Relaxed structures: Be4CdTe5

A uniaxial stress strained Be4CdTe5 along [001]. Positive strain is tensile. Indices refer to the conventional cell of the ordered crystal (I-4m2). The atoms and the rest of the lattice relaxed, so that the only stress is the imposed one.

Be4CdTe5 (I-4m2), relaxed in LDA (VASP):
{"group": "I-4m2", "cell": {"a": 4.03, "c": 29.178}, "sites": [["Be", "4e", 0, 0, 0.2032], ["Be", "4e", 0, 0, 0.3907], ["Cd", "2a", 0, 0, 0], ["Te", "2c", 0, 0.5, 0.25], ["Te", "4f", 0, 0.5, 0.0636], ["Te", "4f", 0, 0.5, 0.6564]]}

Be4CdTe5 (I-4m2), relaxed in HISS (our DFT code):
{"group": "I-4m2", "cell": {"a": 4.069, "c": 29.555}, "sites": [["Be", "4e", 0, 0, 0.2033], ["Be", "4e", 0, 0, 0.3905], ["Cd", "2a", 0, 0, 0], ["Te", "2c", 0, 0.5, 0.25], ["Te", "4f", 0, 0.5, 0.0637], ["Te", "4f", 0, 0.5, 0.6565]]}

Be4CdTe5 (I-4m2), -1.6% uniaxial strain along [001], relaxed in HSE06 (our DFT code):
{"group": "I-4m2", "cell": {"a": 4.096, "c": 29.161}, "sites": [["Be", "4e", 0, 0, 0.2034], ["Be", "4e", 0, 0, 0.3902], ["Cd", "2a", 0, 0, 0], ["Te", "2c", 0, 0.5, 0.25], ["Te", "4f", 0, 0.5, 0.0642], ["Te", "4f", 0, 0.5, 0.6567]]}

Be4CdTe5 (I-4m2), -1.6% uniaxial strain along [001], relaxed in PBEsol (our DFT code):
{"group": "I-4m2", "cell": {"a": 4.077, "c": 28.93}, "sites": [["Be", "4e", 0, 0, 0.2033], ["Be", "4e", 0, 0, 0.3904], ["Cd", "2a", 0, 0, 0], ["Te", "2c", 0, 0.5, 0.25], ["Te", "4f", 0, 0.5, 0.0639], ["Te", "4f", 0, 0.5, 0.6566]]}

Be4CdTe5 (I-4m2), -1.6% uniaxial strain along [001], relaxed in r2SCAN (our DFT code):
{"group": "I-4m2", "cell": {"a": 4.114, "c": 29.235}, "sites": [["Be", "4e", 0, 0, 0.2033], ["Be", "4e", 0, 0, 0.3904], ["Cd", "2a", 0, 0, 0], ["Te", "2c", 0, 0.5, 0.25], ["Te", "4f", 0, 0.5, 0.0638], ["Te", "4f", 0, 0.5, 0.6565]]}

Be4CdTe5 (I-4m2), -1.6% uniaxial strain along [001], relaxed in HISS (our DFT code):
{"group": "I-4m2", "cell": {"a": 4.09, "c": 29.082}, "sites": [["Be", "4e", 0, 0, 0.2033], ["Be", "4e", 0, 0, 0.3904], ["Cd", "2a", 0, 0, 0], ["Te", "2c", 0, 0.5, 0.25], ["Te", "4f", 0, 0.5, 0.0637], ["Te", "4f", 0, 0.5, 0.6565]]}

Be4CdTe5 (I-4m2), -0.8% uniaxial strain along [001], relaxed in HSE06 (our DFT code):
{"group": "I-4m2", "cell": {"a": 4.085, "c": 29.398}, "sites": [["Be", "4e", 0, 0, 0.2034], ["Be", "4e", 0, 0, 0.3902], ["Cd", "2a", 0, 0, 0], ["Te", "2c", 0, 0.5, 0.25], ["Te", "4f", 0, 0.5, 0.0641], ["Te", "4f", 0, 0.5, 0.6567]]}

Be4CdTe5 (I-4m2), -0.8% uniaxial strain along [001], relaxed in PBEsol (our DFT code):
{"group": "I-4m2", "cell": {"a": 4.065, "c": 29.165}, "sites": [["Be", "4e", 0, 0, 0.2033], ["Be", "4e", 0, 0, 0.3904], ["Cd", "2a", 0, 0, 0], ["Te", "2c", 0, 0.5, 0.25], ["Te", "4f", 0, 0.5, 0.0639], ["Te", "4f", 0, 0.5, 0.6565]]}

Be4CdTe5 (I-4m2), -0.8% uniaxial strain along [001], relaxed in r2SCAN (our DFT code):
{"group": "I-4m2", "cell": {"a": 4.103, "c": 29.473}, "sites": [["Be", "4e", 0, 0, 0.2033], ["Be", "4e", 0, 0, 0.3905], ["Cd", "2a", 0, 0, 0], ["Te", "2c", 0, 0.5, 0.25], ["Te", "4f", 0, 0.5, 0.0638], ["Te", "4f", 0, 0.5, 0.6565]]}

Be4CdTe5 (I-4m2), -0.8% uniaxial strain along [001], relaxed in HISS (our DFT code):
{"group": "I-4m2", "cell": {"a": 4.08, "c": 29.318}, "sites": [["Be", "4e", 0, 0, 0.2033], ["Be", "4e", 0, 0, 0.3905], ["Cd", "2a", 0, 0, 0], ["Te", "2c", 0, 0.5, 0.25], ["Te", "4f", 0, 0.5, 0.0637], ["Te", "4f", 0, 0.5, 0.6565]]}

Be4CdTe5 (I-4m2), +0.8% uniaxial strain along [001], relaxed in HSE06 (our DFT code):
{"group": "I-4m2", "cell": {"a": 4.065, "c": 29.872}, "sites": [["Be", "4e", 0, 0, 0.2034], ["Be", "4e", 0, 0, 0.3902], ["Cd", "2a", 0, 0, 0], ["Te", "2c", 0, 0.5, 0.25], ["Te", "4f", 0, 0.5, 0.0641], ["Te", "4f", 0, 0.5, 0.6567]]}

Be4CdTe5 (I-4m2), +0.8% uniaxial strain along [001], relaxed in PBEsol (our DFT code):
{"group": "I-4m2", "cell": {"a": 4.044, "c": 29.636}, "sites": [["Be", "4e", 0, 0, 0.2033], ["Be", "4e", 0, 0, 0.3905], ["Cd", "2a", 0, 0, 0], ["Te", "2c", 0, 0.5, 0.25], ["Te", "4f", 0, 0.5, 0.0638], ["Te", "4f", 0, 0.5, 0.6565]]}

Be4CdTe5 (I-4m2), +0.8% uniaxial strain along [001], relaxed in r2SCAN (our DFT code):
{"group": "I-4m2", "cell": {"a": 4.083, "c": 29.948}, "sites": [["Be", "4e", 0, 0, 0.2033], ["Be", "4e", 0, 0, 0.3905], ["Cd", "2a", 0, 0, 0], ["Te", "2c", 0, 0.5, 0.25], ["Te", "4f", 0, 0.5, 0.0637], ["Te", "4f", 0, 0.5, 0.6565]]}

Be4CdTe5 (I-4m2), +0.8% uniaxial strain along [001], relaxed in HISS (our DFT code):
{"group": "I-4m2", "cell": {"a": 4.059, "c": 29.791}, "sites": [["Be", "4e", 0, 0, 0.2033], ["Be", "4e", 0, 0, 0.3905], ["Cd", "2a", 0, 0, 0], ["Te", "2c", 0, 0.5, 0.25], ["Te", "4f", 0, 0.5, 0.0636], ["Te", "4f", 0, 0.5, 0.6565]]}

Be4CdTe5 (I-4m2), +1.6% uniaxial strain along [001], relaxed in HSE06 (our DFT code):
{"group": "I-4m2", "cell": {"a": 4.055, "c": 30.109}, "sites": [["Be", "4e", 0, 0, 0.2034], ["Be", "4e", 0, 0, 0.3902], ["Cd", "2a", 0, 0, 0], ["Te", "2c", 0, 0.5, 0.25], ["Te", "4f", 0, 0.5, 0.064], ["Te", "4f", 0, 0.5, 0.6567]]}

Be4CdTe5 (I-4m2), +1.6% uniaxial strain along [001], relaxed in PBEsol (our DFT code):
{"group": "I-4m2", "cell": {"a": 4.034, "c": 29.871}, "sites": [["Be", "4e", 0, 0, 0.2033], ["Be", "4e", 0, 0, 0.3905], ["Cd", "2a", 0, 0, 0], ["Te", "2c", 0, 0.5, 0.25], ["Te", "4f", 0, 0.5, 0.0637], ["Te", "4f", 0, 0.5, 0.6565]]}

Be4CdTe5 (I-4m2), +1.6% uniaxial strain along [001], relaxed in r2SCAN (our DFT code):
{"group": "I-4m2", "cell": {"a": 4.073, "c": 30.186}, "sites": [["Be", "4e", 0, 0, 0.2033], ["Be", "4e", 0, 0, 0.3905], ["Cd", "2a", 0, 0, 0], ["Te", "2c", 0, 0.5, 0.25], ["Te", "4f", 0, 0.5, 0.0637], ["Te", "4f", 0, 0.5, 0.6565]]}

Be4CdTe5 (I-4m2), +1.6% uniaxial strain along [001], relaxed in LDA (VASP):
{"group": "I-4m2", "cell": {"a": 4.009, "c": 29.646}, "sites": [["Be", "4e", 0, 0, 0.2032], ["Be", "4e", 0, 0, 0.3907], ["Cd", "2a", 0, 0, 0], ["Te", "2c", 0, 0.5, 0.25], ["Te", "4f", 0, 0.5, 0.0635], ["Te", "4f", 0, 0.5, 0.6564]]}

Be4CdTe5 (I-4m2), +1.6% uniaxial strain along [001], relaxed in HISS (our DFT code):
{"group": "I-4m2", "cell": {"a": 4.05, "c": 30.027}, "sites": [["Be", "4e", 0, 0, 0.2032], ["Be", "4e", 0, 0, 0.3905], ["Cd", "2a", 0, 0, 0], ["Te", "2c", 0, 0.5, 0.25], ["Te", "4f", 0, 0.5, 0.0636], ["Te", "4f", 0, 0.5, 0.6564]]}

Be4CdTe5 (I-4m2), +1.6% uniaxial strain along [001], other dimensions held, relaxed in HSE06 (our DFT code):
{"group": "I-4m2", "cell": {"a": 4.075, "c": 30.109}, "sites": [["Be", "4e", 0, 0, 0.2033], ["Be", "4e", 0, 0, 0.3903], ["Cd", "2a", 0, 0, 0], ["Te", "2c", 0, 0.5, 0.25], ["Te", "4f", 0, 0.5, 0.064], ["Te", "4f", 0, 0.5, 0.6566]]}

Be4CdTe5 (I-4m2), +1.6% uniaxial strain along [001], other dimensions held, relaxed in PBEsol (our DFT code):
{"group": "I-4m2", "cell": {"a": 4.055, "c": 29.871}, "sites": [["Be", "4e", 0, 0, 0.2033], ["Be", "4e", 0, 0, 0.3905], ["Cd", "2a", 0, 0, 0], ["Te", "2c", 0, 0.5, 0.25], ["Te", "4f", 0, 0.5, 0.0637], ["Te", "4f", 0, 0.5, 0.6565]]}

Be4CdTe5 (I-4m2), +1.6% uniaxial strain along [001], other dimensions held, relaxed in r2SCAN (our DFT code):
{"group": "I-4m2", "cell": {"a": 4.093, "c": 30.186}, "sites": [["Be", "4e", 0, 0, 0.2032], ["Be", "4e", 0, 0, 0.3905], ["Cd", "2a", 0, 0, 0], ["Te", "2c", 0, 0.5, 0.25], ["Te", "4f", 0, 0.5, 0.0636], ["Te", "4f", 0, 0.5, 0.6565]]}

Be4CdTe5 (I-4m2), +1.6% uniaxial strain along [001], other dimensions held, relaxed in HISS (our DFT code):
{"group": "I-4m2", "cell": {"a": 4.069, "c": 30.027}, "sites": [["Be", "4e", 0, 0, 0.2032], ["Be", "4e", 0, 0, 0.3905], ["Cd", "2a", 0, 0, 0], ["Te", "2c", 0, 0.5, 0.25], ["Te", "4f", 0, 0.5, 0.0636], ["Te", "4f", 0, 0.5, 0.6564]]}
